Relaxed structures: Fm-3m Ag(111) on P-3m1 MgCl2(0001)

19 cells of Ag(111) on 12 of MgCl2(0001), with [32-5] along [1-100]; the film is strained by −0.5% and −0.5% in the plane and +0.5% along its normal. The learned potential PET-MAD placed the film on the substrate, for up to three pairs of terminations. DFT then relaxed up to 6 Å on each side of the interface, with the rest of the substrate held and the rest of the film rigid, and the same atoms of each slab alone.

The interface (Ag95Cl96Mg48), relaxed in r2SCAN+rVV10:
239
Lattice="0 12.5219 0 -10.8443 -6.261 0 0 0 46.08" pbc="T T F"
Cl -7.233 -2.091 6.652
Cl -9.04 1.04 6.652
Cl -5.426 1.04 6.652
Cl -1.811 1.04 6.652
Cl -7.233 4.17 6.652
Cl -3.618 4.17 6.652
Cl -0.004 4.17 6.652
Cl -9.04 7.301 6.652
Cl -5.426 7.301 6.652
Cl -1.811 7.301 6.652
Cl -3.618 10.431 6.652
Cl -0.004 10.431 6.652
Mg -9.043 -3.135 8.03
Mg -5.429 -3.135 8.03
Mg -7.236 -0.005 8.03
Mg -3.621 -0.005 8.03
Mg -0.007 -0.005 8.03
Mg -9.043 3.126 8.03
Mg -5.429 3.126 8.03
Mg -1.814 3.126 8.03
Mg -7.236 6.256 8.03
Mg -3.621 6.256 8.03
Mg -0.007 6.256 8.03
Mg -1.814 9.387 8.03
Cl -9.042 -1.048 9.395
Cl -5.427 -1.048 9.395
Cl -7.234 2.082 9.395
Cl -3.62 2.082 9.395
Cl -0.005 2.082 9.395
Cl -9.042 5.213 9.395
Cl -5.427 5.213 9.395
Cl -1.812 5.213 9.395
Cl -7.234 8.343 9.395
Cl -3.62 8.343 9.395
Cl -0.005 8.343 9.395
Cl -1.812 11.474 9.395
Cl -9.037 -5.218 12.488
Cl -7.229 -2.087 12.488
Cl -3.615 -2.087 12.488
Cl -9.037 1.044 12.488
Cl -5.422 1.044 12.488
Cl -1.807 1.044 12.488
Cl -7.229 4.174 12.488
Cl -3.615 4.174 12.488
Cl 0 4.174 12.488
Cl -5.422 7.304 12.488
Cl -1.807 7.304 12.488
Cl 0 10.435 12.488
Mg -9.037 -3.131 13.854
Mg -5.422 -3.131 13.854
Mg -7.229 0 13.854
Mg -3.615 0 13.854
Mg 0 0 13.854
Mg -9.037 3.13 13.854
Mg -5.422 3.131 13.854
Mg -1.807 3.131 13.854
Mg -7.229 6.261 13.854
Mg -3.615 6.261 13.854
Mg 0 6.261 13.854
Mg -1.807 9.391 13.854
Cl -7.229 -4.174 15.22
Cl -9.037 -1.044 15.22
Cl -5.422 -1.044 15.22
Cl -1.807 -1.044 15.22
Cl -7.229 2.087 15.22
Cl -3.615 2.087 15.22
Cl 0 2.087 15.22
Cl -9.037 5.217 15.22
Cl -5.422 5.217 15.22
Cl -1.807 5.218 15.22
Cl -3.615 8.348 15.22
Cl 0 8.348 15.22
Cl -9.037 -5.218 18.333
Cl -7.229 -2.087 18.333
Cl -3.615 -2.087 18.333
Cl -9.037 1.044 18.333
Cl -5.422 1.044 18.333
Cl -1.807 1.044 18.333
Cl -7.229 4.174 18.333
Cl -3.615 4.174 18.333
Cl 0 4.174 18.333
Cl -5.422 7.304 18.333
Cl -1.807 7.304 18.333
Cl 0 10.435 18.333
Mg -9.037 -3.131 19.699
Mg -5.422 -3.131 19.699
Mg -7.229 0 19.699
Mg -3.615 0 19.699
Mg 0 0 19.699
Mg -9.037 3.13 19.699
Mg -5.422 3.131 19.699
Mg -1.807 3.131 19.699
Mg -7.229 6.261 19.699
Mg -3.615 6.261 19.699
Mg 0 6.261 19.699
Mg -1.807 9.391 19.699
Cl -7.229 -4.174 21.065
Cl -9.037 -1.044 21.065
Cl -5.422 -1.044 21.065
Cl -1.807 -1.044 21.065
Cl -7.229 2.087 21.065
Cl -3.615 2.087 21.065
Cl 0 2.087 21.065
Cl -9.037 5.217 21.065
Cl -5.422 5.217 21.065
Cl -1.807 5.218 21.065
Cl -3.615 8.348 21.065
Cl 0 8.348 21.065
Cl -9.039 -5.215 24.092
Cl -7.231 -2.085 24.093
Cl -3.618 -2.087 24.091
Cl -9.038 1.046 24.092
Cl -5.425 1.045 24.09
Cl -1.811 1.045 24.09
Cl -7.232 4.176 24.091
Cl -3.617 4.175 24.09
Cl -0.001 4.175 24.091
Cl -5.425 7.305 24.092
Cl -1.809 7.305 24.092
Cl -0.003 10.437 24.092
Mg -9.039 -3.129 25.46
Mg -5.425 -3.129 25.46
Mg -7.231 0.002 25.46
Mg -3.617 0.001 25.457
Mg -0.003 0.002 25.458
Mg -9.04 3.133 25.46
Mg -5.424 3.132 25.458
Mg -1.809 3.132 25.457
Mg -7.232 6.263 25.459
Mg -3.617 6.262 25.459
Mg -0.001 6.262 25.46
Mg -1.81 9.392 25.459
Cl -7.231 -4.173 26.828
Cl -9.04 -1.042 26.828
Cl -5.424 -1.039 26.828
Cl -1.812 -1.041 26.826
Cl -7.229 2.09 26.828
Cl -3.617 2.088 26.827
Cl -0.005 2.087 26.827
Cl -9.04 5.219 26.827
Cl -5.422 5.217 26.827
Cl -1.81 5.216 26.827
Cl -3.617 8.35 26.827
Cl -0.002 8.349 26.828
Ag -8.86 -4.807 30.076
Ag -7.149 -2.5 30.075
Ag -10.002 -2.17 30.073
Ag -2.581 -0.523 30.065
Ag -5.436 -0.194 30.065
Ag -8.291 0.136 30.073
Ag -0.869 1.784 30.065
Ag -3.724 2.114 30.059
Ag -6.579 2.443 30.064
Ag -9.431 2.773 30.075
Ag -2.011 4.422 30.064
Ag -4.865 4.751 30.063
Ag -7.719 5.079 30.072
Ag -10.572 5.408 30.073
Ag -0.298 6.728 30.076
Ag -3.152 7.057 30.072
Ag -6.006 7.386 30.075
Ag -1.44 9.363 30.076
Ag -4.294 9.692 30.073
Ag -7.323 -4.159 32.418
Ag -10.177 -3.829 32.415
Ag -5.609 -1.852 32.414
Ag -8.463 -1.523 32.416
Ag -1.045 0.127 32.412
Ag -3.897 0.455 32.408
Ag -6.75 0.783 32.411
Ag -9.605 1.113 32.416
Ag -2.186 2.761 32.408
Ag -5.04 3.09 32.407
Ag -7.893 3.419 32.414
Ag -10.748 3.751 32.416
Ag -0.475 5.067 32.414
Ag -3.329 5.396 32.411
Ag -6.182 5.726 32.414
Ag -9.036 6.057 32.416
Ag -1.617 7.704 32.416
Ag -4.47 8.034 32.416
Ag -2.757 10.342 32.414
Ag -10.345 -5.494 34.756
Ag -8.633 -3.188 34.756
Ag -4.067 -1.21 34.756
Ag -6.92 -0.881 34.756
Ag -9.774 -0.551 34.756
Ag -2.354 1.096 34.756
Ag -5.208 1.426 34.756
Ag -8.062 1.755 34.756
Ag -0.642 3.403 34.756
Ag -3.496 3.732 34.756
Ag -6.35 4.062 34.756
Ag -9.203 4.391 34.756
Ag -1.784 6.039 34.756
Ag -4.637 6.369 34.756
Ag -7.491 6.698 34.756
Ag -0.071 8.346 34.756
Ag -2.925 8.675 34.756
Ag -5.779 9.005 34.756
Ag -1.213 10.982 34.756
Ag -8.82 -4.838 37.117
Ag -7.108 -2.532 37.117
Ag -9.961 -2.202 37.117
Ag -2.542 -0.555 37.117
Ag -5.395 -0.225 37.117
Ag -8.249 0.104 37.117
Ag -0.829 1.752 37.117
Ag -3.683 2.082 37.117
Ag -6.537 2.411 37.117
Ag -9.391 2.741 37.117
Ag -1.971 4.388 37.117
Ag -4.825 4.718 37.117
Ag -7.678 5.047 37.117
Ag -10.532 5.377 37.117
Ag -0.259 6.695 37.117
Ag -3.112 7.024 37.117
Ag -5.966 7.354 37.117
Ag -1.4 9.331 37.117
Ag -4.254 9.661 37.117
Ag -7.3 -4.178 39.488
Ag -10.154 -3.849 39.488
Ag -5.588 -1.872 39.488
Ag -8.442 -1.542 39.488
Ag -1.022 0.105 39.488
Ag -3.876 0.435 39.488
Ag -6.729 0.765 39.488
Ag -9.583 1.094 39.488
Ag -2.163 2.742 39.488
Ag -5.017 3.071 39.488
Ag -7.871 3.401 39.488
Ag -10.725 3.73 39.488
Ag -0.451 5.048 39.488
Ag -3.305 5.378 39.488
Ag -6.159 5.707 39.488
Ag -9.012 6.037 39.488
Ag -1.593 7.685 39.488
Ag -4.446 8.014 39.488
Ag -2.734 10.321 39.488

The strained slab of Fm-3m Ag(111) alone (Ag95), relaxed in r2SCAN+rVV10:
95
Lattice="0 12.5219 0 -10.8443 -6.261 0 0 0 23.04" pbc="T T F"
Ag -8.867 -4.8 6.824
Ag -7.155 -2.493 6.824
Ag -10.009 -2.164 6.824
Ag -2.589 -0.516 6.824
Ag -5.442 -0.186 6.824
Ag -8.296 0.143 6.824
Ag -0.876 1.79 6.824
Ag -3.73 2.12 6.824
Ag -6.584 2.449 6.824
Ag -9.438 2.779 6.824
Ag -2.019 4.426 6.825
Ag -4.873 4.756 6.824
Ag -7.726 5.086 6.824
Ag -10.58 5.415 6.824
Ag -0.306 6.733 6.825
Ag -3.16 7.062 6.824
Ag -6.013 7.392 6.824
Ag -1.448 9.369 6.824
Ag -4.301 9.699 6.824
Ag -7.341 -4.147 9.176
Ag -10.194 -3.817 9.176
Ag -5.629 -1.84 9.176
Ag -8.482 -1.51 9.176
Ag -1.062 0.137 9.176
Ag -3.916 0.467 9.175
Ag -6.77 0.796 9.175
Ag -9.623 1.126 9.176
Ag -2.204 2.773 9.176
Ag -5.057 3.103 9.176
Ag -7.911 3.433 9.176
Ag -10.765 3.762 9.175
Ag -0.492 5.08 9.176
Ag -3.346 5.41 9.176
Ag -6.199 5.739 9.176
Ag -9.053 6.069 9.176
Ag -1.633 7.716 9.176
Ag -4.487 8.046 9.175
Ag -2.775 10.352 9.176
Ag -10.374 -5.471 11.521
Ag -8.662 -3.164 11.521
Ag -4.096 -1.187 11.521
Ag -6.95 -0.858 11.521
Ag -9.804 -0.528 11.521
Ag -2.384 1.119 11.521
Ag -5.238 1.449 11.521
Ag -8.091 1.778 11.521
Ag -0.672 3.426 11.521
Ag -3.525 3.755 11.521
Ag -6.379 4.085 11.521
Ag -9.233 4.414 11.521
Ag -1.813 6.062 11.521
Ag -4.667 6.392 11.521
Ag -7.521 6.721 11.521
Ag -0.101 8.369 11.521
Ag -2.955 8.698 11.521
Ag -5.808 9.028 11.521
Ag -1.242 11.005 11.521
Ag -8.85 -4.815 13.882
Ag -7.137 -2.509 13.882
Ag -9.991 -2.179 13.882
Ag -2.571 -0.532 13.882
Ag -5.425 -0.202 13.882
Ag -8.279 0.127 13.882
Ag -0.859 1.775 13.882
Ag -3.713 2.105 13.882
Ag -6.566 2.434 13.882
Ag -9.42 2.764 13.882
Ag -2 4.411 13.882
Ag -4.854 4.741 13.882
Ag -7.708 5.07 13.882
Ag -10.562 5.4 13.882
Ag -0.288 6.718 13.882
Ag -3.142 7.048 13.882
Ag -5.996 7.377 13.882
Ag -1.43 9.354 13.882
Ag -4.283 9.684 13.882
Ag -7.33 -4.155 16.253
Ag -10.184 -3.826 16.253
Ag -5.617 -1.849 16.253
Ag -8.471 -1.519 16.253
Ag -1.052 0.129 16.253
Ag -3.905 0.458 16.253
Ag -6.759 0.788 16.253
Ag -9.613 1.117 16.253
Ag -2.193 2.765 16.253
Ag -5.047 3.094 16.253
Ag -7.901 3.424 16.253
Ag -10.754 3.753 16.253
Ag -0.481 5.071 16.253
Ag -3.335 5.401 16.253
Ag -6.188 5.73 16.253
Ag -9.042 6.06 16.253
Ag -1.622 7.708 16.253
Ag -4.476 8.037 16.253
Ag -2.764 10.344 16.253
